Relaxed point defects in Mg2Cd2TeSe3 (C2)

Each is one defect in a periodic cell, named by the atoms that it adds and removes. Nearby atoms may have rearranged, and its site needn't be the most stable one. Unless it was free, the lattice is the bulk crystal's, which may come from another functional.

One interstitial O atom (Cd16Mg16OSe24Te8), relaxed in r2SCAN with the lattice free:
65
Lattice="-5.5198 0.0108 10.9674 19.2679 -0.0074 -11.006 13.8026 12.3758 -27.405" pbc="T T T"
Mg 29.583 12.355 -35.104
Cd 25.561 12.242 -33.643
Se 26.172 10.765 -31.502
Cd 22.864 12.252 -28.193
Te 27.534 10.833 -27.444
Cd 25.447 9.142 -26.657
Cd 18.469 12.266 -26.683
Se 23.418 10.767 -26.046
Mg 21.248 9.441 -25.622
Se 19.227 10.711 -24.677
Mg 17.169 9.297 -24.102
Se 22.005 7.802 -23.522
Se 15.164 10.743 -23.344
Te 17.915 7.723 -21.951
Te 11.048 10.827 -21.912
Cd 22.642 9.143 -21.324
Cd 15.777 12.256 -21.225
Mg 18.652 9.318 -19.806
Se 23.408 7.604 -19.27
Se 16.577 10.706 -19.227
Mg 21.339 6.199 -18.696
Mg 14.543 9.428 -18.301
Se 19.369 7.695 -17.903
Se 12.39 10.788 -17.858
Cd 17.533 5.895 -17.371
Cd 10.368 9.17 -17.215
Te 22.003 4.647 -16.489
O 15.114 9.015 -16.496
Te 15.27 7.047 -16.143
Cd 19.912 2.919 -15.766
Cd 12.731 5.883 -15.721
Se 17.894 4.537 -15.062
Se 10.935 7.682 -15.038
Mg 8.945 6.205 -14.257
Se 13.74 4.44 -13.703
Se 6.895 7.611 -13.609
Mg 18.471 6.28 -13.205
Se 9.661 4.589 -12.374
Cd 14.558 6.129 -11.792
Cd 7.674 9.129 -11.52
Te 19.251 4.726 -11.024
Cd 17.162 3.012 -10.28
Cd 10.25 6.101 -10.226
Se 15.108 4.603 -9.623
Se 8.324 7.733 -9.301
Mg 13.157 3.059 -8.893
Mg 6.26 6.249 -8.786
Se 17.851 1.384 -8.293
Se 11.04 4.402 -8.329
Mg 8.903 3.104 -7.67
Se 13.794 1.463 -6.956
Se 6.829 4.498 -6.966
Cd 4.806 2.908 -6.213
Te 9.627 1.544 -5.509
Se 5.466 1.475 -4.06
Mg 10.344 3.108 -3.345
Se 1.384 1.404 -2.724
Mg 13.031 0.027 -2.215
Mg 6.122 3.088 -2.142
Se 11.061 1.517 -1.455
Cd 2.082 3.017 -0.728
Te 6.869 1.47 -0.036
Se 2.661 1.512 1.414
Mg 0.692 0.014 2.18
Mg -2.053 0.025 7.654
